Relaxed structures from a DFT study of these cases:
- the etch step (*Ge)(*Si)SiCl2 + Cl(g) → (*Si)SiCl3 + *Ge• (Cl• breaking the Si-Ge back bond, from the Si side; once the site has reacted with 1 Cl2; Ge in place of one of the site's Si neighbours) on Si(100)-(2×1), with one Cl on each dimer atom
- the etch step Cl(g) → Cl (on the site's own Si), with the surface's Ge-Si (the named bond) parted (the first reaction of Cl• near the Si-Ge back bond of (*Ge)(*Si)SiCl2; once the site has reacted with 1 Cl2; Ge in place of one of the site's Si neighbours) on Si(100)-(2×1), with one Cl on each dimer atom

They can include metastable forms and reference structures, such as a clean host or a free molecule. Learned potentials proposed many of the starting structures, and made any amorphous part.

A slab (Cl11GeH16Si55, net moment 1 μB), relaxed in r2SCAN+rVV10 with the first 32 atoms held:
83
Lattice="10.8715 0 0 0 10.8715 0 0 0 25" pbc="T T F"
H 0.805 0.805 6.004
H 6.24 0.804 6
H 1.913 1.913 6.004
H 7.35 1.914 6
H 3.523 3.523 6.004
H 8.958 3.522 6
H 4.63 4.63 6.004
H 10.068 4.632 6
H 0.804 6.24 6
H 6.241 6.241 6.004
H 1.914 7.35 6
H 7.348 7.348 6.004
H 3.522 8.958 6
H 8.959 8.959 6.004
H 4.632 10.068 6
H 10.066 10.066 6.004
Si 0 0 6.927
Si 5.436 0 6.927
Si 2.718 2.718 6.927
Si 8.154 2.718 6.927
Si 0 5.436 6.927
Si 5.436 5.436 6.927
Si 2.718 8.154 6.927
Si 8.154 8.154 6.927
Si 4.077 1.359 8.286
Si 9.513 1.359 8.286
Si 1.359 4.077 8.286
Si 6.795 4.077 8.286
Si 4.077 6.795 8.286
Si 9.513 6.795 8.286
Si 1.359 9.513 8.286
Si 6.795 9.513 8.286
Si 8.139 0.014 9.64
Si 0.005 2.72 9.633
Si 5.455 2.69 9.647
Si 8.159 5.422 9.639
Si 2.694 5.462 9.637
Si 0.025 8.133 9.644
Si 5.408 8.175 9.639
Si 2.733 10.87 9.67
Si 4.062 4.075 10.915
Si 6.766 6.793 10.934
Si 9.521 9.515 10.928
Si 1.371 1.391 10.994
Si 9.523 4.056 11.008
Si 6.79 1.334 11.07
Si 1.379 6.808 11.074
Si 4.076 9.504 11.078
Si 8.116 8.179 12.23
Si 2.709 2.819 12.332
Si 5.413 5.397 12.255
Si 0.026 10.843 12.282
Si 8.22 2.672 12.403
Si 10.832 5.441 12.391
Si 2.755 8.135 12.507
Si 5.426 10.859 12.489
Si 6.837 4.123 13.598
Si 9.431 6.848 13.624
Si 9.58 1.259 13.736
Si 3.982 1.433 13.72
Si 4.194 6.691 13.788
Si 1.318 9.546 13.787
Si 6.864 9.451 13.77
Ge 1.349 4.157 13.859
Si 5.458 2.806 14.918
Si 7.716 5.874 14.89
Si 10.341 8.574 14.903
Si 2.205 0.528 14.983
Si 0.452 2.204 15.004
Si 6.032 7.599 14.971
Si 8.71 10.305 14.973
Si 2.606 5.736 15.312
Cl 2.515 7.75 15.987
Cl 6.526 1.585 16.148
Cl 4.653 4.129 16.309
Cl 8.218 5.192 16.755
Cl 10.42 7.873 16.837
Cl 2.765 0.147 16.926
Cl 10.624 2.415 16.925
Cl 5.715 8.033 16.955
Cl 8.548 10.488 17.019
Cl 1.862 4.998 17.101
Cl 10.327 4.257 19.349

A slab (Cl11GeH16Si55, net moment 1 μB), relaxed in r2SCAN+rVV10 with the first 32 atoms held:
83
Lattice="10.8715 0 0 0 10.8715 0 0 0 25" pbc="T T F"
H 0.805 0.805 6.004
H 6.24 0.804 6
H 1.913 1.913 6.004
H 7.35 1.914 6
H 3.523 3.523 6.004
H 8.958 3.522 6
H 4.63 4.63 6.004
H 10.068 4.632 6
H 0.804 6.24 6
H 6.241 6.241 6.004
H 1.914 7.35 6
H 7.348 7.348 6.004
H 3.522 8.958 6
H 8.959 8.959 6.004
H 4.632 10.068 6
H 10.066 10.066 6.004
Si 0 0 6.927
Si 5.436 0 6.927
Si 2.718 2.718 6.927
Si 8.154 2.718 6.927
Si 0 5.436 6.927
Si 5.436 5.436 6.927
Si 2.718 8.154 6.927
Si 8.154 8.154 6.927
Si 4.077 1.359 8.286
Si 9.513 1.359 8.286
Si 1.359 4.077 8.286
Si 6.795 4.077 8.286
Si 4.077 6.795 8.286
Si 9.513 6.795 8.286
Si 1.359 9.513 8.286
Si 6.795 9.513 8.286
Si 8.139 0.013 9.64
Si 0.001 2.722 9.633
Si 5.453 2.693 9.646
Si 8.16 5.42 9.64
Si 2.694 5.463 9.638
Si 0.028 8.13 9.643
Si 5.409 8.173 9.636
Si 2.731 0 9.667
Si 4.064 4.08 10.919
Si 6.766 6.792 10.933
Si 9.528 9.516 10.925
Si 1.37 1.395 10.991
Si 9.524 4.06 11.015
Si 6.793 1.341 11.066
Si 1.377 6.804 11.079
Si 4.072 9.497 11.07
Si 8.127 8.171 12.224
Si 2.704 2.825 12.327
Si 5.413 5.406 12.263
Si 0.028 10.844 12.277
Si 8.215 2.678 12.408
Si 10.839 5.436 12.402
Si 2.753 8.136 12.505
Si 5.422 10.856 12.467
Si 6.827 4.125 13.613
Si 9.434 6.844 13.636
Si 9.592 1.269 13.73
Si 3.973 1.417 13.692
Si 6.881 9.471 13.742
Si 4.186 6.698 13.798
Si 1.319 9.546 13.784
Ge 1.366 4.165 13.877
Si 5.426 2.792 14.895
Si 7.709 5.881 14.904
Si 6.038 7.619 14.935
Si 10.341 8.583 14.899
Si 2.204 0.528 14.974
Si 0.458 2.209 14.998
Si 8.716 10.322 14.963
Si 2.622 5.735 15.344
Cl 2.535 7.76 16
Cl 6.489 1.58 16.142
Cl 4.55 4.074 16.283
Cl 8.157 5.231 16.797
Cl 10.422 7.909 16.842
Cl 2.782 0.159 16.914
Cl 10.666 2.426 16.928
Cl 5.784 8.254 16.889
Cl 8.554 10.523 17.009
Cl 1.804 5.029 17.118
Cl 4.723 6.448 18.707

A slab (Cl11GeH16Si55, net moment 1 μB), relaxed in r2SCAN+rVV10 with the first 32 atoms held:
83
Lattice="10.8715 0 0 0 10.8715 0 0 0 25" pbc="T T F"
H 0.805 0.805 6.004
H 6.24 0.804 6
H 1.913 1.913 6.004
H 7.35 1.914 6
H 3.523 3.523 6.004
H 8.958 3.522 6
H 4.63 4.63 6.004
H 10.068 4.632 6
H 0.804 6.24 6
H 6.241 6.241 6.004
H 1.914 7.35 6
H 7.348 7.348 6.004
H 3.522 8.958 6
H 8.959 8.959 6.004
H 4.632 10.068 6
H 10.066 10.066 6.004
Si 0 0 6.927
Si 5.436 0 6.927
Si 2.718 2.718 6.927
Si 8.154 2.718 6.927
Si 0 5.436 6.927
Si 5.436 5.436 6.927
Si 2.718 8.154 6.927
Si 8.154 8.154 6.927
Si 4.077 1.359 8.286
Si 9.513 1.359 8.286
Si 1.359 4.077 8.286
Si 6.795 4.077 8.286
Si 4.077 6.795 8.286
Si 9.513 6.795 8.286
Si 1.359 9.513 8.286
Si 6.795 9.513 8.286
Si 8.145 0.017 9.64
Si 5.457 2.714 9.641
Si 10.856 2.733 9.64
Si 2.696 5.471 9.65
Si 0.043 8.133 9.637
Si 5.418 8.147 9.642
Si 2.744 10.836 9.639
Si 8.129 5.435 9.654
Si 1.372 1.349 10.921
Si 4.087 4.106 10.933
Si 9.545 9.513 10.913
Si 6.793 1.362 11.049
Si 9.494 4.088 11.027
Si 6.739 6.784 11.008
Si 1.39 6.831 11.096
Si 4.066 9.456 11.054
Si 2.762 2.71 12.211
Si 8.184 8.162 12.23
Si 0.031 10.861 12.263
Si 8.153 2.733 12.431
Si 5.343 5.436 12.401
Si 10.836 5.474 12.386
Si 5.454 10.801 12.38
Si 2.739 8.172 12.571
Si 4.017 1.3 13.601
Ge 1.375 4.027 13.607
Si 9.581 1.322 13.671
Si 6.755 4.136 13.735
Si 9.466 6.856 13.704
Si 6.939 9.509 13.682
Si 1.305 9.601 13.822
Si 4.159 6.824 13.967
Si 2.192 0.612 14.947
Si 0.461 2.262 14.885
Si 5.295 2.721 14.9
Si 7.7 5.925 14.945
Si 10.331 8.656 14.942
Si 8.724 10.419 14.923
Si 6.126 7.753 14.955
Cl 3.694 3.636 15.83
Si 3.178 6.501 16.122
Cl 6.278 1.786 16.412
Cl 1.343 5.626 16.352
Cl 2.847 8.485 16.485
Cl 10.767 2.732 16.805
Cl 8.168 5.373 16.871
Cl 10.468 8.225 16.948
Cl 6.149 8.515 16.875
Cl 8.641 10.853 16.934
Cl 2.685 0.571 16.953
Cl 4.329 5.958 17.726

A slab (Cl11GeH16Si55, net moment 1 μB), relaxed in r2SCAN+rVV10 with the first 32 atoms held:
83
Lattice="10.8715 0 0 0 10.8715 0 0 0 27.5" pbc="T T F"
H 0.805 0.805 6.004
H 6.24 0.804 6
H 1.913 1.913 6.004
H 7.35 1.914 6
H 3.523 3.523 6.004
H 8.958 3.522 6
H 4.63 4.63 6.004
H 10.068 4.632 6
H 0.804 6.24 6
H 6.241 6.241 6.004
H 1.914 7.35 6
H 7.348 7.348 6.004
H 3.522 8.958 6
H 8.959 8.959 6.004
H 4.632 10.068 6
H 10.066 10.066 6.004
Si 0 0 6.927
Si 5.436 0 6.927
Si 2.718 2.718 6.927
Si 8.154 2.718 6.927
Si 0 5.436 6.927
Si 5.436 5.436 6.927
Si 2.718 8.154 6.927
Si 8.154 8.154 6.927
Si 4.077 1.359 8.286
Si 9.513 1.359 8.286
Si 1.359 4.077 8.286
Si 6.795 4.077 8.286
Si 4.077 6.795 8.286
Si 9.513 6.795 8.286
Si 1.359 9.513 8.286
Si 6.795 9.513 8.286
Si 8.139 0.013 9.64
Si 0 2.722 9.633
Si 5.454 2.693 9.646
Si 8.161 5.42 9.64
Si 2.694 5.463 9.638
Si 0.028 8.13 9.643
Si 5.409 8.172 9.635
Si 2.731 0 9.667
Si 4.065 4.08 10.919
Si 6.767 6.792 10.933
Si 9.529 9.516 10.925
Si 1.37 1.395 10.991
Si 9.523 4.06 11.017
Si 6.794 1.341 11.066
Si 1.376 6.804 11.079
Si 4.071 9.495 11.068
Si 8.129 8.17 12.225
Si 2.706 2.824 12.327
Si 5.413 5.407 12.263
Si 0.028 10.845 12.278
Si 8.214 2.678 12.411
Si 10.839 5.436 12.404
Si 2.752 8.136 12.504
Si 5.424 10.853 12.462
Si 6.825 4.127 13.615
Si 9.434 6.844 13.64
Si 9.592 1.27 13.732
Si 3.976 1.41 13.687
Si 6.882 9.472 13.742
Si 4.185 6.699 13.798
Si 1.319 9.546 13.784
Ge 1.368 4.165 13.878
Si 5.422 2.788 14.89
Si 7.706 5.883 14.906
Si 6.036 7.622 14.931
Si 10.341 8.584 14.902
Si 2.206 0.527 14.972
Si 0.461 2.21 14.997
Si 8.716 10.323 14.964
Si 2.622 5.736 15.344
Cl 2.537 7.768 15.992
Cl 6.491 1.597 16.151
Cl 4.508 4.054 16.27
Cl 8.146 5.238 16.803
Cl 10.428 7.915 16.847
Cl 2.786 0.16 16.913
Cl 10.672 2.425 16.929
Cl 5.78 8.264 16.885
Cl 8.549 10.524 17.011
Cl 1.787 5.048 17.119
Cl 4.703 6.445 18.651

A slab (Cl11GeH16Si55, net moment 1 μB), relaxed in r2SCAN+rVV10 with the first 32 atoms held:
83
Lattice="10.8715 0 0 0 10.8715 0 0 0 27.5" pbc="T T F"
H 0.805 0.805 6.004
H 6.24 0.804 6
H 1.913 1.913 6.004
H 7.35 1.914 6
H 3.523 3.523 6.004
H 8.958 3.522 6
H 4.63 4.63 6.004
H 10.068 4.632 6
H 0.804 6.24 6
H 6.241 6.241 6.004
H 1.914 7.35 6
H 7.348 7.348 6.004
H 3.522 8.958 6
H 8.959 8.959 6.004
H 4.632 10.068 6
H 10.066 10.066 6.004
Si 0 0 6.927
Si 5.436 0 6.927
Si 2.718 2.718 6.927
Si 8.154 2.718 6.927
Si 0 5.436 6.927
Si 5.436 5.436 6.927
Si 2.718 8.154 6.927
Si 8.154 8.154 6.927
Si 4.077 1.359 8.286
Si 9.513 1.359 8.286
Si 1.359 4.077 8.286
Si 6.795 4.077 8.286
Si 4.077 6.795 8.286
Si 9.513 6.795 8.286
Si 1.359 9.513 8.286
Si 6.795 9.513 8.286
Si 8.139 0.014 9.64
Si 0.005 2.72 9.633
Si 5.455 2.69 9.647
Si 8.159 5.422 9.639
Si 2.694 5.462 9.637
Si 0.025 8.133 9.644
Si 5.407 8.175 9.639
Si 2.733 10.87 9.67
Si 4.062 4.075 10.915
Si 6.766 6.793 10.934
Si 9.521 9.515 10.928
Si 1.371 1.391 10.994
Si 9.523 4.056 11.008
Si 6.79 1.334 11.07
Si 1.379 6.808 11.074
Si 4.076 9.504 11.078
Si 8.116 8.179 12.23
Si 2.709 2.819 12.332
Si 5.413 5.397 12.255
Si 0.026 10.843 12.282
Si 8.22 2.672 12.403
Si 10.832 5.441 12.391
Si 2.755 8.135 12.507
Si 5.426 10.859 12.489
Si 6.837 4.123 13.598
Si 9.431 6.848 13.624
Si 9.58 1.258 13.736
Si 3.982 1.433 13.721
Si 4.194 6.691 13.788
Si 1.318 9.546 13.787
Si 6.864 9.451 13.77
Ge 1.349 4.156 13.859
Si 5.458 2.807 14.918
Si 7.716 5.874 14.89
Si 10.341 8.574 14.903
Si 2.205 0.528 14.983
Si 0.452 2.204 15.004
Si 6.032 7.599 14.971
Si 8.71 10.305 14.973
Si 2.606 5.735 15.312
Cl 2.515 7.75 15.987
Cl 6.527 1.586 16.147
Cl 4.653 4.129 16.309
Cl 8.218 5.192 16.755
Cl 10.42 7.872 16.836
Cl 2.765 0.146 16.926
Cl 10.623 2.415 16.925
Cl 5.715 8.033 16.955
Cl 8.548 10.488 17.019
Cl 1.862 4.997 17.101
Cl 10.327 4.255 19.347

A slab (Cl11GeH16Si55, net moment 1 μB), relaxed in r2SCAN+rVV10 with the first 32 atoms held:
83
Lattice="10.8715 0 0 0 10.8715 0 0 0 27.5" pbc="T T F"
H 0.805 0.805 6.004
H 6.24 0.804 6
H 1.913 1.913 6.004
H 7.35 1.914 6
H 3.523 3.523 6.004
H 8.958 3.522 6
H 4.63 4.63 6.004
H 10.068 4.632 6
H 0.804 6.24 6
H 6.241 6.241 6.004
H 1.914 7.35 6
H 7.348 7.348 6.004
H 3.522 8.958 6
H 8.959 8.959 6.004
H 4.632 10.068 6
H 10.066 10.066 6.004
Si 0 0 6.927
Si 5.436 0 6.927
Si 2.718 2.718 6.927
Si 8.154 2.718 6.927
Si 0 5.436 6.927
Si 5.436 5.436 6.927
Si 2.718 8.154 6.927
Si 8.154 8.154 6.927
Si 4.077 1.359 8.286
Si 9.513 1.359 8.286
Si 1.359 4.077 8.286
Si 6.795 4.077 8.286
Si 4.077 6.795 8.286
Si 9.513 6.795 8.286
Si 1.359 9.513 8.286
Si 6.795 9.513 8.286
Si 8.139 0.013 9.64
Si 0.001 2.722 9.633
Si 5.453 2.693 9.646
Si 8.16 5.42 9.64
Si 2.694 5.463 9.638
Si 0.028 8.13 9.643
Si 5.409 8.173 9.636
Si 2.731 0 9.667
Si 4.064 4.08 10.919
Si 6.766 6.792 10.933
Si 9.528 9.516 10.925
Si 1.37 1.395 10.991
Si 9.524 4.06 11.015
Si 6.793 1.341 11.066
Si 1.377 6.804 11.079
Si 4.072 9.497 11.07
Si 8.127 8.171 12.224
Si 2.704 2.825 12.327
Si 5.413 5.406 12.263
Si 0.028 10.844 12.277
Si 8.215 2.678 12.408
Si 10.839 5.436 12.402
Si 2.753 8.136 12.505
Si 5.422 10.856 12.467
Si 6.827 4.125 13.613
Si 9.434 6.844 13.636
Si 9.592 1.269 13.73
Si 3.973 1.417 13.692
Si 6.881 9.471 13.742
Si 4.186 6.698 13.798
Si 1.319 9.546 13.784
Ge 1.366 4.165 13.877
Si 5.426 2.792 14.895
Si 7.709 5.881 14.904
Si 6.038 7.619 14.935
Si 10.341 8.583 14.899
Si 2.204 0.528 14.974
Si 0.458 2.209 14.998
Si 8.716 10.322 14.963
Si 2.622 5.735 15.344
Cl 2.535 7.76 16
Cl 6.489 1.58 16.142
Cl 4.55 4.074 16.283
Cl 8.157 5.231 16.797
Cl 10.422 7.909 16.842
Cl 2.782 0.159 16.914
Cl 10.666 2.426 16.928
Cl 5.784 8.254 16.889
Cl 8.554 10.523 17.009
Cl 1.804 5.029 17.117
Cl 4.722 6.448 18.707

A slab (Cl11GeH16Si55, net moment 1 μB), relaxed in r2SCAN+rVV10 with the first 32 atoms held:
83
Lattice="10.8715 0 0 0 10.8715 0 0 0 27.5" pbc="T T F"
H 0.805 0.805 6.004
H 6.24 0.804 6
H 1.913 1.913 6.004
H 7.35 1.914 6
H 3.523 3.523 6.004
H 8.958 3.522 6
H 4.63 4.63 6.004
H 10.068 4.632 6
H 0.804 6.24 6
H 6.241 6.241 6.004
H 1.914 7.35 6
H 7.348 7.348 6.004
H 3.522 8.958 6
H 8.959 8.959 6.004
H 4.632 10.068 6
H 10.066 10.066 6.004
Si 0 0 6.927
Si 5.436 0 6.927
Si 2.718 2.718 6.927
Si 8.154 2.718 6.927
Si 0 5.436 6.927
Si 5.436 5.436 6.927
Si 2.718 8.154 6.927
Si 8.154 8.154 6.927
Si 4.077 1.359 8.286
Si 9.513 1.359 8.286
Si 1.359 4.077 8.286
Si 6.795 4.077 8.286
Si 4.077 6.795 8.286
Si 9.513 6.795 8.286
Si 1.359 9.513 8.286
Si 6.795 9.513 8.286
Si 8.139 0.013 9.64
Si 0.001 2.723 9.634
Si 5.454 2.69 9.645
Si 8.162 5.421 9.639
Si 2.694 5.462 9.637
Si 0.026 8.13 9.643
Si 5.408 8.176 9.638
Si 2.731 0 9.667
Si 4.063 4.075 10.915
Si 6.772 6.795 10.93
Si 9.523 9.512 10.925
Si 1.367 1.391 10.992
Si 9.524 4.061 11.017
Si 6.791 1.338 11.068
Si 1.378 6.804 11.076
Si 4.073 9.507 11.074
Si 5.418 5.402 12.246
Si 8.122 8.177 12.231
Si 2.706 2.817 12.327
Si 0.023 10.841 12.278
Si 8.215 2.675 12.406
Si 10.838 5.442 12.404
Si 2.753 8.139 12.497
Si 5.426 10.861 12.481
Si 6.831 4.13 13.603
Si 9.436 6.852 13.639
Si 9.579 1.259 13.732
Si 3.977 1.428 13.711
Si 4.196 6.701 13.768
Si 1.317 9.544 13.781
Si 6.861 9.452 13.76
Ge 1.349 4.138 13.871
Si 5.421 2.83 14.907
Si 7.707 5.888 14.892
Si 10.338 8.59 14.91
Si 2.204 0.518 14.977
Si 0.446 2.187 14.999
Si 6.022 7.612 14.965
Si 8.695 10.316 14.965
Si 2.65 5.704 15.294
Cl 2.522 7.693 16.003
Cl 6.462 1.652 16.2
Cl 4.564 4.177 16.28
Cl 8.192 5.213 16.771
Cl 2.77 0.125 16.916
Cl 10.652 2.394 16.932
Cl 10.43 7.938 16.86
Cl 5.71 8.062 16.941
Cl 8.495 10.512 17.007
Cl 1.753 4.961 17.068
Cl 3.438 5.869 19.009

A slab (Cl11GeH16Si55, net moment 1 μB), relaxed in r2SCAN+rVV10 with the first 32 atoms held:
83
Lattice="10.8715 0 0 0 10.8715 0 0 0 27.5" pbc="T T F"
H 0.805 0.805 6.004
H 6.24 0.804 6
H 1.913 1.913 6.004
H 7.35 1.914 6
H 3.523 3.523 6.004
H 8.958 3.522 6
H 4.63 4.63 6.004
H 10.068 4.632 6
H 0.804 6.24 6
H 6.241 6.241 6.004
H 7.348 7.348 6.004
H 1.914 7.35 6
H 3.522 8.958 6
H 8.959 8.959 6.004
H 4.632 10.068 6
H 10.066 10.066 6.004
Si 0 0 6.927
Si 5.436 0 6.927
Si 2.718 2.718 6.927
Si 8.154 2.718 6.927
Si 0 5.436 6.927
Si 5.436 5.436 6.927
Si 2.718 8.154 6.927
Si 8.154 8.154 6.927
Si 4.077 1.359 8.286
Si 9.513 1.359 8.286
Si 1.359 4.077 8.286
Si 6.795 4.077 8.286
Si 4.077 6.795 8.286
Si 9.513 6.795 8.286
Si 1.359 9.513 8.286
Si 6.795 9.513 8.286
Si 8.145 0.018 9.64
Si 5.456 2.714 9.641
Si 10.856 2.734 9.641
Si 0.043 8.134 9.636
Si 5.418 8.147 9.643
Si 2.744 10.837 9.639
Si 8.129 5.435 9.653
Si 2.696 5.471 9.65
Si 1.373 1.35 10.922
Si 4.086 4.105 10.934
Si 9.545 9.513 10.912
Si 6.792 1.362 11.049
Si 9.493 4.089 11.026
Si 6.739 6.784 11.009
Si 1.389 6.831 11.095
Si 4.065 9.457 11.053
Si 2.764 2.71 12.215
Si 8.184 8.162 12.23
Si 0.03 10.86 12.261
Si 8.151 2.734 12.431
Si 5.343 5.435 12.402
Si 10.834 5.474 12.384
Si 5.453 10.801 12.38
Si 2.738 8.173 12.57
Si 4.02 1.298 13.606
Ge 1.374 4.03 13.606
Si 9.582 1.324 13.668
Si 6.754 4.136 13.738
Si 9.466 6.857 13.704
Si 6.938 9.51 13.68
Si 1.304 9.601 13.822
Si 4.158 6.825 13.966
Si 2.191 0.613 14.947
Si 0.461 2.265 14.883
Si 5.294 2.722 14.907
Si 7.7 5.927 14.945
Si 10.329 8.659 14.943
Si 8.722 10.423 14.92
Si 6.126 7.754 14.954
Cl 3.678 3.639 15.813
Si 3.178 6.501 16.12
Cl 6.265 1.811 16.441
Cl 1.34 5.63 16.354
Cl 2.85 8.485 16.489
Cl 10.764 2.733 16.804
Cl 8.172 5.379 16.871
Cl 6.15 8.516 16.874
Cl 8.631 10.86 16.929
Cl 2.68 0.572 16.954
Cl 10.467 8.236 16.95
Cl 4.336 5.951 17.716

A slab (Cl11GeH16Si55, net moment 1 μB), relaxed in r2SCAN+rVV10 with the first 32 atoms held:
83
Lattice="10.8715 0 0 0 10.8715 0 0 0 27.5" pbc="T T F"
H 0.805 0.805 6.004
H 6.24 0.804 6
H 1.913 1.913 6.004
H 7.35 1.914 6
H 3.523 3.523 6.004
H 8.958 3.522 6
H 4.63 4.63 6.004
H 10.068 4.632 6
H 0.804 6.24 6
H 6.241 6.241 6.004
H 1.914 7.35 6
H 7.348 7.348 6.004
H 3.522 8.958 6
H 8.959 8.959 6.004
H 4.632 10.068 6
H 10.066 10.066 6.004
Si 0 0 6.927
Si 5.436 0 6.927
Si 2.718 2.718 6.927
Si 8.154 2.718 6.927
Si 0 5.436 6.927
Si 5.436 5.436 6.927
Si 2.718 8.154 6.927
Si 8.154 8.154 6.927
Si 4.077 1.359 8.286
Si 9.513 1.359 8.286
Si 1.359 4.077 8.286
Si 6.795 4.077 8.286
Si 4.077 6.795 8.286
Si 9.513 6.795 8.286
Si 1.359 9.513 8.286
Si 6.795 9.513 8.286
Si 8.145 0.018 9.64
Si 5.457 2.714 9.641
Si 10.856 2.733 9.64
Si 2.696 5.471 9.65
Si 0.043 8.133 9.637
Si 5.418 8.147 9.642
Si 2.744 10.837 9.639
Si 8.13 5.435 9.654
Si 1.372 1.349 10.921
Si 4.087 4.106 10.933
Si 9.545 9.513 10.913
Si 6.793 1.362 11.049
Si 9.494 4.088 11.027
Si 6.739 6.784 11.008
Si 1.39 6.831 11.096
Si 4.066 9.456 11.054
Si 2.762 2.71 12.211
Si 8.184 8.162 12.23
Si 0.031 10.86 12.263
Si 8.152 2.733 12.431
Si 5.343 5.436 12.401
Si 10.836 5.473 12.386
Si 5.454 10.801 12.38
Si 2.739 8.172 12.571
Si 4.017 1.3 13.601
Ge 1.376 4.028 13.608
Si 9.581 1.323 13.671
Si 6.754 4.136 13.735
Si 9.466 6.856 13.703
Si 6.939 9.51 13.682
Si 1.305 9.601 13.822
Si 4.159 6.824 13.967
Si 2.192 0.612 14.947
Si 0.461 2.262 14.884
Si 5.295 2.72 14.9
Si 7.699 5.925 14.945
Si 10.331 8.655 14.942
Si 8.724 10.419 14.923
Si 6.126 7.753 14.955
Cl 3.694 3.636 15.83
Si 3.178 6.501 16.122
Cl 6.278 1.785 16.412
Cl 1.342 5.626 16.351
Cl 2.846 8.486 16.486
Cl 10.766 2.731 16.805
Cl 8.167 5.373 16.871
Cl 10.467 8.225 16.948
Cl 6.149 8.514 16.875
Cl 8.641 10.853 16.934
Cl 2.685 0.57 16.953
Cl 4.329 5.959 17.726
